Relaxed surfaces of VO6Na7 (P213)

Miller indices refer to the conventional cell with roughly a = 9.2 Å. A slab's termination, or an adsorbate's site, needn't be the most stable one. Unless it was free, the lattice is the bulk crystal's, which may come from another functional.

A (110) slab (56 Na, 48 O and 8 V atoms), relaxed in r2SCAN:
112
Lattice="9.2008 0 0 0 13.0118 0 0 0 27.7609" pbc="T T F"
O 5.779 12.698 7.629
Na 1.946 0.461 7.681
O 5.808 6.312 7.68
Na 7.321 1.324 7.795
Na 1.827 6.793 7.864
Na 7.445 7.801 7.875
Na 4.911 3.5 8.22
Na 4.904 9.932 8.305
Na 7.742 11.683 8.33
O 3.787 1.472 8.59
O 3.434 5.234 8.628
O 3.718 7.977 8.628
O 0.041 0.372 8.787
V 4.591 6.496 8.833
O 3.431 11.742 8.796
V 4.623 12.993 8.832
O 6.965 3.13 8.953
O 7.042 9.717 9.049
Na 7.453 5.267 9.09
O 0.009 6.766 9.094
Na 9.075 2.619 9.242
Na 9.029 8.916 9.631
Na 1.468 12.053 9.939
Na 1.815 5.322 10.217
O 5.36 6.44 10.387
O 5.4 12.957 10.372
Na 2.887 2.109 10.724
Na 2.733 8.402 10.676
Na 6.23 2.153 10.786
Na 6.332 8.451 10.807
Na 6.506 11.044 10.941
O 1.199 10.076 10.964
O 0.903 3.358 11.079
Na 0.064 0.551 11.313
Na 3.47 11.245 11.274
Na 9.162 6.663 11.467
Na 5.736 4.781 11.927
O 2.249 0.151 11.98
O 2.228 6.617 11.996
O 4.798 9.616 12.08
O 8.288 8.719 12.219
Na 4.451 0.557 12.309
O 4.43 2.871 12.285
V 0.143 10.073 12.324
V 9.063 3.473 12.448
O 8.044 4.834 12.371
Na 4.325 7.334 12.359
O 8.382 11.499 12.351
O 8.065 2.059 12.555
Na 2.924 4.641 12.976
Na 2.584 1.949 13.575
O 1.092 9.957 13.744
Na 6.016 2.451 13.85
O 0.872 3.576 13.842
Na 3.34 9.631 13.847
Na 6.167 10.492 13.776
Na 7.941 0.128 13.914
O 5.472 6.183 13.919
Na 1.416 7.307 13.911
Na 1.567 12.278 13.985
O 5.693 12.813 14.017
Na 7.185 7.809 14.186
Na 7.524 5.118 14.785
O 3.464 7.7 15.206
V 4.462 6.286 15.313
Na 8.926 2.425 15.402
O 3.444 4.925 15.39
O 3.782 11.272 15.41
V 4.743 12.698 15.437
O 3.688 1.04 15.542
O 9.03 6.888 15.476
Na 9.052 9.202 15.452
O 0.197 0.143 15.681
O 6.828 3.142 15.765
Na 1.136 4.978 15.833
O 6.849 9.608 15.781
Na 4.562 3.096 16.294
Na 4.664 9.208 16.448
Na 8.07 11.526 16.487
O 5.503 6.401 16.682
Na 1.906 11.726 16.82
O 5.8 12.694 16.797
Na 1.731 1.308 16.954
Na 1.63 7.606 16.974
Na 7.487 7.65 17.036
Na 7.333 1.357 17.085
O 0.759 3.319 17.374
O 0.799 9.814 17.389
Na 6.415 4.437 17.544
Na 6.068 10.718 17.822
Na 4.429 0.842 18.13
Na 4.475 7.14 18.519
O 2.441 0.042 18.712
O 4.609 2.993 18.667
Na 2.853 4.492 18.671
O 2.364 6.629 18.808
V 9.192 3.263 18.927
V 0.023 9.777 18.929
O 4.641 9.387 18.974
O 8.032 11.029 18.965
O 8.318 1.781 19.133
O 8.034 4.525 19.133
O 8.387 8.287 19.171
Na 3.142 11.088 19.431
Na 0.311 6.259 19.541
Na 0.303 12.839 19.456
Na 2.845 1.958 19.886
Na 6.428 2.966 19.897
Na 2.721 8.435 19.966
O 1.208 3.447 20.081
Na 6.546 9.298 20.08
O 1.179 10.073 20.132
